Relaxed structures from a DFT study of interstitial F in amorphous InGaZnO4 of low density (5.53 g/cm³)

They can include metastable forms and reference structures, such as a clean host or a free molecule. Learned potentials proposed many of the starting structures, and made any amorphous part.

A periodic cell (FGa24In24O96Zn24, charge -1), relaxed in r2SCAN:
169
Lattice="13.157 0 0 0 13.157 0 0 0 13.157" pbc="T T T"
O 0.275 9.677 0.036
O 10.477 9.856 0.173
O 8.894 4.87 0.296
Zn 3.603 12.934 0.26
In 4.856 8.494 0.379
Zn 0.372 13.108 0.356
O 3.39 1.654 0.622
Zn 4.995 2.879 0.58
O 2.569 4.857 0.627
Ga 9.511 0.005 0.677
O 6.469 1.669 0.673
In 7.915 3.127 0.811
In 2.237 10.266 0.769
O 10.835 6.949 0.907
In 6.284 11.509 0.911
Zn 9.447 8.362 1.042
In 6.907 6.206 1.052
Ga 12.031 10.251 1.143
O 3.149 8.53 1.486
O 4.073 11.49 1.459
O 12.421 12.007 1.54
O 5.936 4.382 1.627
In 10.557 4.85 1.634
O 0.667 6.395 1.63
Ga 0.091 2.481 1.786
O 11.551 2.976 1.979
O 5.862 7.832 2.159
O 1.003 0.927 2.293
O 9.771 0.315 2.398
Zn 2.704 1.959 2.434
Ga 1.955 5.332 2.375
Zn 12.274 7.25 2.37
O 1.438 10.702 2.644
O 1.407 3.527 2.692
O 8.925 3.574 2.715
O 8.136 6.34 2.674
O 11.909 9.16 2.659
O 6.783 11.051 2.779
O 9.075 8.985 2.857
Zn 10.206 2.098 3.036
O 4.293 2.811 3.199
Ga 4.941 4.547 3.202
O 3.584 5.812 3.156
O 11.492 5.649 3.346
In 4.016 8.023 3.332
Zn 3.708 11.862 3.366
In 0.335 12.364 3.366
In 7.434 8.097 3.719
O 5.02 0.077 3.941
Ga 10.529 9.402 3.906
O 2.016 7.988 4.142
Ga 6.605 12.213 4.132
In 8.193 5.017 4.228
Ga 1.808 9.831 4.227
Zn 9.958 12.715 4.187
O 3.669 10.082 4.268
O 2.205 12.612 4.431
Ga 4.67 1.728 4.675
O 5.964 4.981 4.688
Zn 1.543 3.304 4.808
Ga 12.33 4.867 4.78
O 1.077 5.268 4.773
O 5.596 8.21 4.848
O 10.126 10.934 4.825
O 12.1 13.044 4.776
O 8.035 13.146 4.781
O 10.239 1.646 4.909
O 12.78 3.037 5.09
O 8.281 6.879 5.323
O 0.492 10.454 5.289
O 2.911 2.054 5.392
O 11.055 8.453 5.402
Ga 1.816 6.818 5.538
O 6.319 11.211 5.641
In 8.325 1.802 5.701
Zn 4.97 9.921 5.707
Ga 11.915 1.533 5.819
O 6.043 2.166 5.759
Zn 5.37 6.564 5.762
O 8.316 3.849 5.917
Ga 2.21 0.411 5.961
O 11.538 5.564 6.255
O 3.472 6.505 6.296
Zn 12.687 9.087 6.288
Zn 12.822 11.945 6.288
In 9.982 7.059 6.55
O 0.64 7.591 6.703
Zn 10.054 10.41 6.67
O 0.549 0.492 6.778
In 6.415 3.934 6.789
Zn 7.141 12.334 6.899
O 11.894 10.685 7.429
O 8.152 0.875 7.559
O 11.258 1.611 7.558
O 5.851 5.83 7.572
O 4.399 10.272 7.585
O 3.032 13.136 7.579
In 12.921 6.024 7.82
O 9.491 8.86 7.793
O 8.55 11.302 7.813
O 6.786 8.467 7.951
O 8.881 5.962 8.086
In 3.592 6.071 8.317
Ga 4.293 12 8.262
O 5.888 12.888 8.35
Ga 7.266 6.712 8.444
O 6.553 3.055 8.643
O 1.58 5.685 8.637
O 11.3 7.089 8.553
Zn 9.379 12.96 8.565
O 0.756 2.665 8.681
Ga 5.199 9.097 8.73
Ga 8.068 9.748 8.659
Ga 12.054 2.718 8.757
In 1.43 0.739 8.869
O 11.793 4.527 8.936
Ga 6.867 1.242 8.967
Zn 12.197 11.383 9.208
Ga 10.305 5.562 9.26
O 3.828 4.335 9.378
O 3.995 7.879 9.402
Zn 10.642 8.641 9.41
Zn 1.835 4.018 9.566
O 0.628 12.238 9.741
O 10.576 12.331 9.878
O 6.262 9.92 10.006
O 3.746 11.742 10.048
F 9.294 4.136 10.108
O 8.24 0.696 10.25
O 7.128 6.803 10.286
In 5.478 3.6 10.397
O 8.942 9.584 10.397
O 11.683 2.183 10.519
O 1.449 9.363 10.523
O 11.74 9.82 10.531
O 2.573 1.359 10.615
O 5.718 1.485 10.577
Zn 4.186 0.377 10.748
Zn 1.918 11.337 10.82
O 10.045 6.487 10.935
Ga 2.892 8.281 10.868
In 10.178 0.995 11.102
Zn 5.056 10.809 11.323
O 1.086 4.112 11.405
In 7.361 8.61 11.411
In 8.264 5.447 11.505
Ga 13.095 9.016 11.506
In 10.17 10.942 11.565
O 2.636 6.674 11.723
O 12.79 7.221 11.716
Zn 12.467 3.273 11.844
O 6.908 3.964 11.868
O 3.67 9.51 12.039
In 7.074 0.719 12.06
O 4.166 3.74 12.108
In 2.274 2.616 12.256
Ga 11.218 6.46 12.327
O 5.28 12.534 12.325
O 10.782 12.71 12.549
Ga 3.837 5.51 12.589
In 0.889 5.824 12.726
O 1.91 12.077 12.735
O 5.296 6.574 12.807
O 6.282 9.814 12.79
O 9.089 1.643 12.883
O 11.955 4.825 12.882
O 8.103 7.483 12.971
O 0.337 1.978 13.114
O 8.052 12.225 13.094

A periodic cell (FGa24In24O96Zn24, charge -1), relaxed in HSE06:
169
Lattice="13.157 0 0 0 13.157 0 0 0 13.157" pbc="T T T"
O 0.268 9.693 0.045
O 8.999 4.822 0.247
O 10.471 9.856 0.184
Zn 3.608 12.939 0.261
In 4.821 8.512 0.378
Zn 0.391 13.116 0.363
O 3.407 1.67 0.606
O 6.494 1.723 0.645
Zn 5.011 2.912 0.55
O 2.579 4.87 0.606
Ga 9.484 13.152 0.676
In 7.95 3.149 0.772
In 2.211 10.291 0.807
O 10.841 6.931 0.897
In 6.264 11.494 0.919
In 6.835 6.23 1.043
Zn 9.454 8.338 1.046
Ga 12.023 10.261 1.154
O 3.139 8.572 1.499
O 4.06 11.498 1.467
O 12.439 12.011 1.541
O 5.908 4.41 1.618
In 10.596 4.828 1.622
O 0.687 6.403 1.609
Ga 0.109 2.489 1.78
O 11.567 2.962 1.972
O 5.835 7.852 2.153
O 1.023 0.942 2.289
Ga 1.974 5.341 2.341
Zn 12.283 7.246 2.348
O 9.781 0.307 2.385
Zn 2.724 1.994 2.41
O 8.073 6.309 2.647
O 1.412 3.548 2.682
O 8.932 3.581 2.691
O 11.882 9.155 2.656
O 1.41 10.702 2.674
O 6.767 11.107 2.787
O 9.058 8.951 2.867
Zn 10.198 2.093 3.02
O 3.58 5.832 3.147
O 4.278 2.847 3.231
Ga 4.936 4.568 3.2
O 11.519 5.635 3.325
In 4.011 8.043 3.334
Zn 3.72 11.874 3.383
In 0.347 12.395 3.361
In 7.428 8.049 3.71
O 5.005 0.13 3.918
Ga 10.51 9.398 3.908
Ga 6.58 12.268 4.131
In 8.179 4.992 4.202
O 2.037 8.001 4.173
Zn 9.926 12.711 4.176
Ga 1.819 9.845 4.253
O 3.677 10.086 4.266
O 2.2 12.608 4.441
Ga 4.66 1.758 4.694
O 5.968 4.986 4.676
O 8.02 0.02 4.772
Zn 1.543 3.315 4.816
Ga 12.337 4.869 4.775
O 1.074 5.268 4.818
O 5.608 8.202 4.842
O 10.112 10.934 4.817
O 12.127 13.052 4.776
O 10.232 1.631 4.896
O 12.775 3.038 5.071
O 8.321 6.848 5.28
O 0.531 10.437 5.35
O 2.901 2.051 5.404
O 11.034 8.481 5.427
Ga 1.821 6.821 5.554
O 6.236 11.302 5.645
In 8.342 1.792 5.731
Zn 4.986 9.918 5.702
Ga 11.906 1.541 5.797
O 6.03 2.179 5.784
Zn 5.362 6.551 5.76
O 8.304 3.831 5.89
Ga 2.215 0.406 5.969
O 11.537 5.573 6.239
O 3.476 6.51 6.312
Zn 12.691 9.083 6.312
Zn 12.837 11.942 6.286
In 9.984 7.049 6.541
O 0.637 7.578 6.716
Zn 10.064 10.384 6.665
O 0.571 0.473 6.8
In 6.434 3.929 6.8
Zn 7.113 12.339 6.926
O 11.885 10.698 7.436
O 11.273 1.633 7.529
O 8.144 0.861 7.574
O 5.873 5.817 7.565
O 4.418 10.261 7.593
O 3.046 13.129 7.581
In 12.913 6.008 7.807
O 9.495 8.844 7.809
O 8.516 11.268 7.807
O 6.787 8.459 7.966
O 8.887 5.97 8.074
In 3.579 6.064 8.316
Ga 4.296 11.987 8.262
Ga 7.272 6.704 8.449
O 5.876 12.897 8.394
O 11.308 7.072 8.544
O 1.579 5.632 8.577
Zn 9.311 12.89 8.615
O 0.749 2.627 8.722
O 6.564 3.059 8.654
Ga 5.199 9.083 8.74
Ga 8.076 9.719 8.67
Ga 12.052 2.706 8.757
In 1.442 0.716 8.866
O 11.783 4.514 8.913
Ga 6.87 1.25 8.984
Ga 10.305 5.554 9.247
Zn 12.198 11.378 9.217
O 3.855 4.353 9.382
O 3.978 7.871 9.387
Zn 10.644 8.609 9.423
Zn 1.849 3.997 9.55
O 0.626 12.24 9.752
O 10.567 12.309 9.897
O 6.246 9.894 10.026
O 3.749 11.742 10.045
F 9.26 4.165 10.096
O 8.237 0.675 10.262
O 7.153 6.818 10.285
In 5.505 3.621 10.401
O 8.926 9.581 10.416
O 11.639 2.192 10.519
O 1.445 9.362 10.533
O 11.739 9.798 10.54
O 2.591 1.343 10.609
O 5.743 1.512 10.601
Zn 4.22 0.381 10.716
Zn 1.924 11.337 10.823
O 10.076 6.483 10.928
Ga 2.889 8.281 10.859
In 10.176 0.969 11.11
Zn 5.048 10.808 11.326
O 1.113 4.096 11.4
In 7.346 8.609 11.424
In 8.288 5.487 11.525
Ga 13.101 9.012 11.523
In 10.186 10.913 11.566
O 2.623 6.671 11.697
O 12.802 7.223 11.736
Zn 12.493 3.254 11.83
O 6.89 4.057 11.887
O 3.671 9.5 12.024
In 7.071 0.706 12.073
O 4.166 3.752 12.084
In 2.294 2.601 12.232
Ga 11.237 6.438 12.326
O 5.279 12.534 12.327
O 10.741 12.68 12.55
Ga 3.828 5.516 12.553
In 0.896 5.811 12.711
O 1.916 12.07 12.748
O 5.256 6.608 12.801
O 6.275 9.801 12.81
O 9.086 1.625 12.87
O 12.003 4.82 12.872
O 8.084 7.448 12.964
O 0.363 1.98 13.113
O 8.01 12.236 13.124
